Relaxed surfaces of Ba2CuUO6 (I4/m)

Miller indices refer to the conventional cell with roughly a = 5.7 Å, c = 9.0 Å. A slab's termination, or an adsorbate's site, needn't be the most stable one. Unless it was free, the lattice is the bulk crystal's, which may come from another functional.

A (101) slab (12 Ba, 6 Cu, 36 O and 6 U atoms), relaxed in r2SCAN with the first 22 atoms held:
60
Lattice="6.0601 0 0 -0.5977 10.1275 0 0 0 30.334" pbc="T T F"
Cu 0.598 2.945 12.745
Cu 3.33 8.009 12.745
O 5.336 1.934 13.813
O 2.007 6.998 13.813
O 0.48 4.45 14.023
Ba 3.629 4.579 13.956
O 3.211 9.514 14.023
Ba 0.3 9.643 13.956
O 2.426 1.96 14.074
O 5.157 7.023 14.074
U 3.927 1.15 15.167
U 0.599 6.214 15.167
O 5.429 0.34 16.26
O 4.046 2.913 16.311
O 2.1 5.404 16.26
O 0.717 7.977 16.311
Ba 0.897 2.784 16.378
Ba 3.629 7.848 16.378
O 2.519 0.366 16.521
O 5.25 5.429 16.521
Cu 3.928 4.418 17.589
Cu 0.599 9.482 17.589
Cu 3.54 1.531 8.66
O 2.853 3.177 8.764
O 2.316 0.212 9.013
O 5.166 0.75 9.094
Ba 0.291 3.344 9.115
O 4.729 5.446 9.187
Ba 3.145 8.077 9.241
O -0.194 8.224 9.278
O 1.819 5.771 9.399
U 0.026 9.869 10.247
U 3.263 4.738 10.296
O 4.696 3.689 11.311
O 0.773 1.416 11.417
Ba 0.232 6.45 11.48
O 1.427 8.948 11.47
O 1.811 3.948 11.585
O 3.539 6.462 11.578
O 4.565 9.111 11.585
Ba 3.66 1.2 11.707
Ba 0.866 6.163 18.627
O 2.715 3.415 18.749
O 5.423 8.38 18.749
O 0.987 0.902 18.756
Ba 4.294 0.914 18.854
O 3.753 5.947 18.917
O 2.502 8.543 18.863
O -0.17 3.674 19.022
U 1.263 2.626 20.038
U 3.902 7.622 20.087
O 2.707 1.593 20.935
O 5.857 1.918 21.147
O 4.121 9.267 21.056
Ba 0.783 9.414 21.093
Ba 4.234 4.019 21.218
O 5.418 6.614 21.242
O 2.208 7.151 21.32
O 1.672 4.187 21.569
Cu 0.984 5.833 21.675

A (101) slab (12 Ba, 6 Cu, 36 O and 6 U atoms), relaxed in r2SCAN with the first 20 atoms held:
60
Lattice="6.0601 0 0 -0.5977 10.1275 0 0 0 29.2657" pbc="T T F"
Cu 3.329 1.473 12.745
Cu 0 6.536 12.745
O 2.006 0.461 13.813
O 4.738 5.525 13.813
O 3.211 2.978 14.023
Ba 0.3 3.107 13.956
O -0.118 8.041 14.023
Ba 3.031 8.17 13.956
O 5.157 0.487 14.074
O 1.828 5.551 14.074
U 3.329 4.741 15.167
U 0 9.805 15.167
O 0.717 1.44 16.311
O 4.831 3.931 16.26
O 3.448 6.504 16.311
O 1.502 8.995 16.26
Ba 3.628 1.311 16.378
Ba 0.299 6.375 16.378
O 1.921 3.957 16.521
O 4.652 9.02 16.521
Cu 0.218 0.222 8.664
Cu 2.95 5.288 8.665
O 5.598 1.914 8.779
O 2.27 6.979 8.779
O 1.538 4.005 9.115
O 4.273 9.067 9.117
Ba 3.044 1.753 9.182
Ba -0.283 6.814 9.183
O 4.515 4.446 9.264
O 1.188 9.512 9.264
U -0.051 3.345 10.227
U 2.681 8.409 10.227
O 1.343 2.274 11.311
O 4.073 7.338 11.312
O 4.514 2.514 11.507
O 0.188 4.969 11.546
O 1.186 7.578 11.508
O 2.921 10.033 11.546
Ba 3.013 4.856 11.685
Ba -0.315 9.92 11.684
Cu 0.692 2.893 17.603
Cu 3.424 7.957 17.595
O 5.565 1.855 18.622
O 2.244 6.929 18.608
O 2.622 2.027 18.778
O 0.519 4.344 18.779
O 5.355 7.094 18.779
O 3.251 9.396 18.767
Ba 0.438 9.594 18.949
Ba 3.774 4.525 18.952
U 4.035 1.096 19.98
U 0.712 6.165 19.978
O 5.438 0.147 21.018
O 4.308 2.793 20.977
O 2.118 5.22 21.016
O 0.983 7.859 20.975
O 2.482 0.544 21.083
O 5.22 5.608 21.084
Ba 0.932 2.734 21.159
Ba 3.672 7.79 21.164

A (112) slab (8 Ba, 4 Cu, 24 O and 4 U atoms), relaxed in r2SCAN with the first 16 atoms held:
40
Lattice="6.0601 0 0 0.0003 8.136 0 0 0 27.9554" pbc="T T F"
O 0.717 6.166 12.339
Cu 0.598 0 12.47
Ba 3.628 2.034 12.47
U 0.598 4.068 12.47
Ba 3.628 6.102 12.47
O 0.48 1.97 12.601
O 2.1 4.068 13.83
O 5.336 7.959 13.93
O 5.25 4.244 14.025
O 2.426 0 14.125
O 4.046 2.097 15.355
U 3.927 0 15.485
Ba 0.897 2.034 15.485
Cu 3.927 4.068 15.485
Ba 0.898 6.102 15.485
O 3.809 6.038 15.616
O 1.938 0.039 8.25
O 5.049 8.032 8.259
U 3.475 0.006 9.425
Ba 0.412 1.879 9.497
O 3.714 2.223 9.531
Ba 0.49 6.254 9.54
O 3.382 5.922 9.659
Cu 3.513 4.057 9.806
O 1.887 3.879 10.862
O 4.874 8.105 10.931
O 1.979 0.145 11.004
O 5.153 4.11 11.061
O 5.432 8.093 16.895
O 2.547 3.923 16.952
O 5.712 4.098 17.024
O 2.637 0.188 17.092
Cu 1.012 0.01 18.149
O 1.144 6.282 18.297
O 0.812 1.844 18.426
Ba 4.036 5.949 18.416
Ba 4.113 2.188 18.458
U 1.05 4.061 18.53
O 2.587 4.028 19.706
O 5.537 4.171 19.697

A (001) slab (12 Ba, 6 Cu, 36 O and 6 U atoms), relaxed in r2SCAN:
60
Lattice="8.1364 0 0 0.0005 8.136 0 0 0 29.2742" pbc="T T F"
O 0 0 8.15
O 4.068 4.068 8.15
Ba 2.034 2.034 8.379
Ba 6.103 6.102 8.379
U 0 0 10.117
U 4.068 4.068 10.117
O 2.122 0.065 10.203
O 3.986 1.945 10.204
O 0.083 2.123 10.204
O 1.947 4.002 10.203
O 6.19 4.134 10.203
O 8.054 6.013 10.204
O 4.151 6.191 10.204
O 6.015 8.071 10.203
Cu 4.068 0 10.275
Cu 0 4.068 10.275
O 0 0 12.13
O 4.068 4.068 12.13
Ba 6.102 2.034 12.341
Ba 2.034 6.102 12.341
Ba 2.034 2.034 12.421
Ba 6.103 6.102 12.421
O 4.068 0 12.606
O 0 4.068 12.606
Cu 0 0 14.637
U 4.068 0 14.637
O 1.968 0.088 14.637
O 8.048 1.969 14.637
O 4.156 2.099 14.637
O 2.1 3.98 14.637
U 0 4.068 14.637
Cu 4.068 4.068 14.637
O 6.037 4.156 14.637
O 3.98 6.037 14.637
O 0.089 6.167 14.637
O 6.168 8.048 14.637
O 4.068 0 16.668
O 0 4.068 16.668
Ba 2.034 2.034 16.853
Ba 6.102 2.034 16.933
Ba 2.034 6.102 16.933
Ba 6.103 6.102 16.853
O 0 0 17.144
O 4.068 4.068 17.144
Cu 4.068 0 18.999
Cu 0 4.068 18.999
O 2.122 0.065 19.071
O 3.986 1.945 19.07
O 0.083 2.123 19.07
O 1.947 4.002 19.072
O 6.19 4.134 19.072
O 8.054 6.013 19.07
O 4.151 6.191 19.07
O 6.015 8.071 19.071
U 0 0 19.157
U 4.068 4.068 19.157
Ba 2.034 2.034 20.895
Ba 6.103 6.102 20.895
O 0 0 21.124
O 4.068 4.068 21.124

A (213) slab (24 Ba, 12 Cu, 72 O and 12 U atoms), relaxed in r2SCAN with the first 62 atoms held:
120
Lattice="6.0601 0 0 -0.5971 25.1423 0 0 0 30.6122" pbc="T T F"
Cu 3.33 11.124 12.379
Cu 0.001 23.696 12.379
O 4.831 6.849 12.723
O 1.502 19.42 12.723
Ba 3.628 0.528 12.867
Ba 0.3 13.099 12.867
O 0.48 0.435 12.978
O 1.921 6.973 12.955
O 3.211 13.006 12.978
O 4.653 19.544 12.955
U 0.598 2.503 13.355
U 3.33 15.074 13.355
O 0.717 4.571 13.731
O 3.448 17.142 13.731
Ba 3.628 4.477 13.842
O 2.007 10.603 13.754
Ba 0.299 17.048 13.842
O 4.738 23.174 13.754
O 5.157 10.727 13.986
O 1.828 23.299 13.986
Cu 0.598 6.452 14.33
Cu 3.33 19.023 14.33
O 2.1 2.176 14.675
O 4.831 14.747 14.675
Ba 3.629 8.426 14.818
Ba 0.3 20.998 14.818
O 5.25 2.301 14.906
O 0.48 8.333 14.93
O 1.921 14.872 14.906
O 3.212 20.904 14.93
U 0.599 10.401 15.306
U 3.33 22.972 15.306
O 5.336 5.93 15.706
O 0.717 12.469 15.682
O 2.007 18.502 15.706
O 3.449 25.04 15.682
Ba 3.629 12.376 15.794
Ba 0.3 24.947 15.794
O 2.426 6.055 15.937
O 5.157 18.626 15.937
Cu 3.927 1.779 16.282
Cu 0.599 14.35 16.282
O 2.1 10.075 16.626
O 4.832 22.646 16.626
Ba 0.898 3.754 16.77
Ba 3.629 16.325 16.77
O 3.809 3.661 16.881
O 5.25 10.199 16.858
O 0.48 16.232 16.881
O 1.922 22.77 16.858
U 3.927 5.729 17.258
U 0.599 18.3 17.258
O 4.046 7.796 17.634
O 0.717 20.368 17.634
O 2.605 1.258 17.657
Ba 0.897 7.703 17.745
O 5.336 13.829 17.657
Ba 3.629 20.274 17.745
O 5.755 1.382 17.889
O 2.426 13.953 17.889
Cu 3.928 9.678 18.233
Cu 0.599 22.249 18.233
O 4.382 24.689 8.27
O 1.273 25.057 8.283
O 2.427 22.465 8.648
Ba -0.215 22.623 8.958
Cu 2.873 20.808 9.178
U 2.763 24.525 9.382
Ba 0.323 1.15 9.947
O 1.609 19.698 9.904
O 4.458 20.234 9.986
O 3.717 1.446 10.138
O 4.939 7.344 10.136
O 1.821 7.481 10.223
Cu 3.481 3.166 10.784
O 4.111 23.914 10.808
O 1.247 24.24 10.921
Ba 0.409 5.329 11.031
Ba 3.098 17.647 11.049
O 3.325 5.009 11.068
O -0.212 17.855 11.081
U 3.392 7.216 11.316
U 0.008 19.741 11.34
O 1.859 2.73 11.746
O 0.179 21.78 11.736
O 3.65 9.425 11.765
Ba 0.336 8.988 11.893
O 5.128 2.918 12.03
O 4.755 15.204 11.989
O 1.806 15.469 12.104
Ba 3.082 21.68 12.073
Ba 0.847 11.693 18.539
O 2.123 17.904 18.508
O 5.458 5.313 18.583
O 5.233 18.17 18.624
Ba 3.593 24.385 18.719
O 0.279 23.948 18.848
O 2.667 5.501 18.866
O 3.748 11.593 18.876
U 1.134 1.015 19.296
U 3.921 13.632 19.273
O 1.201 3.222 19.544
O 4.142 15.519 19.531
Ba 4.117 2.903 19.581
Ba 0.831 15.727 19.563
O 2.681 9.133 19.691
Cu 1.045 5.065 19.829
O -0.183 9.459 19.804
O 2.705 0.751 20.389
O 5.646 0.888 20.476
O 0.809 6.785 20.475
O 5.531 13.138 20.625
Ba 4.202 7.081 20.665
O 2.32 13.678 20.708
U 1.165 8.849 21.23
Cu 1.057 12.566 21.434
Ba 4.144 10.751 21.654
O 1.499 10.909 21.963
O 2.655 8.317 22.329
O 5.605 8.685 22.342
